Relaxed surfaces of Cu7Ag (Pmmm)

Miller indices refer to the conventional cell with roughly a = 2.7 Å, b = 3.5 Å, c = 10.7 Å. A slab's termination, or an adsorbate's site, needn't be the most stable one. Unless it was free, the lattice is the bulk crystal's, which may come from another functional.

A (001) slab with OH added as an adsorbate (Ag4Cu28HO), relaxed in r2SCAN with the first 16 atoms held:
34
Lattice="5.2672 3.4791 0 -5.2672 3.4791 0 0 0 23.5096" pbc="T T F"
Ag 0 0 5.974
Ag -2.634 3.479 5.974
Ag 0 3.479 5.974
Ag 2.634 3.479 5.974
Cu -1.317 1.74 7.496
Cu 1.317 1.74 7.496
Cu -1.317 5.219 7.496
Cu 1.317 5.219 7.496
Cu 0 0 8.744
Cu -2.634 3.479 8.744
Cu 0 3.479 8.744
Cu 2.634 3.479 8.744
Cu -1.317 1.74 10.019
Cu 1.317 1.74 10.019
Cu -1.317 5.219 10.019
Cu 1.317 5.219 10.019
Cu 0.001 0.016 11.289
Cu -2.633 3.48 11.281
Cu 0.001 3.46 11.283
Cu 2.634 3.48 11.28
Cu -1.314 5.218 12.526
Cu 1.318 5.218 12.526
Cu -1.333 1.737 12.569
Cu 1.337 1.737 12.569
Cu 0.003 0.004 13.822
Cu 0.003 3.473 13.803
Cu -2.633 3.471 13.856
Cu 2.639 3.471 13.855
Cu -1.299 5.205 14.968
Cu 1.305 5.204 14.968
Cu -1.354 1.745 15.104
Cu 1.36 1.746 15.104
O 0.003 1.703 16.485
H 0.004 0.877 16.979

A (110) slab with OH added as an adsorbate (Ag10Cu70HO), relaxed in r2SCAN with the first 48 atoms held:
82
Lattice="8.727 0 0 0 10.6662 0 0 0 22.7993" pbc="T T F"
Ag 2.74 5.333 5.729
Ag 7.104 5.333 5.729
Cu 2.642 2.534 6.028
Cu 7.006 2.534 6.028
Cu 0.482 3.766 5.976
Cu 4.845 3.766 5.976
Cu 0.482 6.9 5.976
Cu 4.845 6.9 5.976
Cu 2.642 8.133 6.028
Cu 7.006 8.133 6.028
Cu 2.625 0 6.062
Cu 6.989 0 6.062
Cu 0.449 1.262 6.055
Cu 4.812 1.262 6.055
Cu 0.449 9.405 6.055
Cu 4.812 9.405 6.055
Cu 3.33 3.825 8.021
Cu 7.694 3.825 8.021
Ag 1.182 5.333 7.976
Ag 5.546 5.333 7.976
Cu 3.33 6.841 8.021
Cu 7.694 6.841 8.021
Cu 1.124 0 8.102
Cu 5.488 0 8.102
Cu 3.309 1.281 8.099
Cu 7.672 1.281 8.099
Cu 1.136 2.562 8.08
Cu 5.5 2.562 8.08
Cu 1.136 8.105 8.08
Cu 5.5 8.105 8.08
Cu 3.309 9.385 8.099
Cu 7.672 9.385 8.099
Cu 3.958 0 10.15
Cu 8.322 0 10.15
Cu 1.777 1.282 10.15
Cu 6.14 1.282 10.15
Cu 3.958 2.574 10.15
Cu 8.322 2.574 10.15
Cu 1.777 3.821 10.15
Cu 6.14 3.821 10.15
Ag 3.958 5.333 10.15
Ag 8.322 5.333 10.15
Cu 1.777 6.845 10.15
Cu 6.14 6.845 10.15
Cu 3.958 8.092 10.15
Cu 8.322 8.092 10.15
Cu 1.777 9.384 10.15
Cu 6.14 9.384 10.15
Cu 2.431 0 12.189
Cu 6.79 0 12.183
Cu 0.243 1.277 12.189
Cu 4.613 1.281 12.188
Cu 2.417 2.555 12.203
Cu 2.417 8.111 12.203
Cu 0.243 9.389 12.189
Cu 4.613 9.386 12.188
Cu 6.797 2.586 12.252
Cu 0.219 3.832 12.294
Cu 4.594 3.827 12.268
Ag 2.367 5.333 12.311
Ag 6.743 5.333 12.341
Cu 0.219 6.834 12.294
Cu 4.594 6.839 12.268
Cu 6.797 8.08 12.252
Cu 0.926 0 14.231
Cu 5.289 0 14.226
Cu 3.103 1.25 14.236
Cu 7.466 1.247 14.233
Cu 3.103 9.416 14.236
Cu 7.466 9.419 14.233
Cu 0.918 2.501 14.251
Cu 5.258 2.511 14.254
Cu 3.06 3.729 14.297
Cu 3.06 6.937 14.297
Cu 0.918 8.165 14.251
Cu 5.258 8.155 14.254
Cu 7.429 3.713 14.419
Cu 7.429 6.953 14.419
Ag 5.078 5.333 14.531
Ag 0.926 5.333 14.584
O 7.446 5.333 15.622
H 7.461 5.333 16.586

A (110) slab with OH added as an adsorbate (Ag10Cu70HO), relaxed in r2SCAN with the first 48 atoms held:
82
Lattice="8.727 0 0 0 10.6662 0 0 0 22.7993" pbc="T T F"
Ag 2.74 5.333 5.729
Ag 7.104 5.333 5.729
Cu 2.642 2.534 6.028
Cu 7.006 2.534 6.028
Cu 0.482 3.766 5.976
Cu 4.845 3.766 5.976
Cu 0.482 6.9 5.976
Cu 4.845 6.9 5.976
Cu 2.642 8.133 6.028
Cu 7.006 8.133 6.028
Cu 2.625 0 6.062
Cu 6.989 0 6.062
Cu 0.449 1.262 6.055
Cu 4.812 1.262 6.055
Cu 0.449 9.405 6.055
Cu 4.812 9.405 6.055
Cu 3.33 3.825 8.021
Cu 7.694 3.825 8.021
Ag 1.182 5.333 7.976
Ag 5.546 5.333 7.976
Cu 3.33 6.841 8.021
Cu 7.694 6.841 8.021
Cu 1.124 0 8.102
Cu 5.488 0 8.102
Cu 3.309 1.281 8.099
Cu 7.672 1.281 8.099
Cu 1.136 2.562 8.08
Cu 5.5 2.562 8.08
Cu 1.136 8.105 8.08
Cu 5.5 8.105 8.08
Cu 3.309 9.385 8.099
Cu 7.672 9.385 8.099
Cu 3.958 0 10.15
Cu 8.322 0 10.15
Cu 1.777 1.282 10.15
Cu 6.14 1.282 10.15
Cu 3.958 2.574 10.15
Cu 8.322 2.574 10.15
Cu 1.777 3.821 10.15
Cu 6.14 3.821 10.15
Ag 3.958 5.333 10.15
Ag 8.322 5.333 10.15
Cu 1.777 6.845 10.15
Cu 6.14 6.845 10.15
Cu 3.958 8.092 10.15
Cu 8.322 8.092 10.15
Cu 1.777 9.384 10.15
Cu 6.14 9.384 10.15
Cu 2.438 0.013 12.218
Cu 0.254 1.292 12.214
Cu 4.593 1.282 12.215
Cu 2.422 2.563 12.247
Cu 6.774 2.564 12.2
Cu 2.417 8.1 12.209
Cu 6.777 8.107 12.21
Cu 0.247 9.384 12.186
Cu 4.607 9.382 12.191
Cu 6.794 10.665 12.18
Cu 0.226 3.807 12.289
Cu 4.57 3.839 12.294
Ag 2.363 5.32 12.32
Ag 6.732 5.338 12.304
Cu 0.221 6.845 12.26
Cu 4.581 6.843 12.268
Cu 7.445 1.254 14.222
Cu 5.3 2.534 14.238
Cu 3.1 9.373 14.236
Cu 7.457 9.402 14.232
Cu 0.9 10.625 14.21
Cu 5.295 10.647 14.222
Cu 3.131 1.203 14.313
Cu 0.834 2.538 14.331
Cu 7.409 3.78 14.302
Cu 3.067 6.872 14.317
Cu 7.42 6.919 14.311
Cu 0.907 8.124 14.261
Cu 5.265 8.128 14.263
Cu 3.11 3.884 14.374
Ag 0.767 5.385 14.536
Ag 5.22 5.375 14.572
O 2.355 2.53 15.644
H 2.335 2.498 16.605
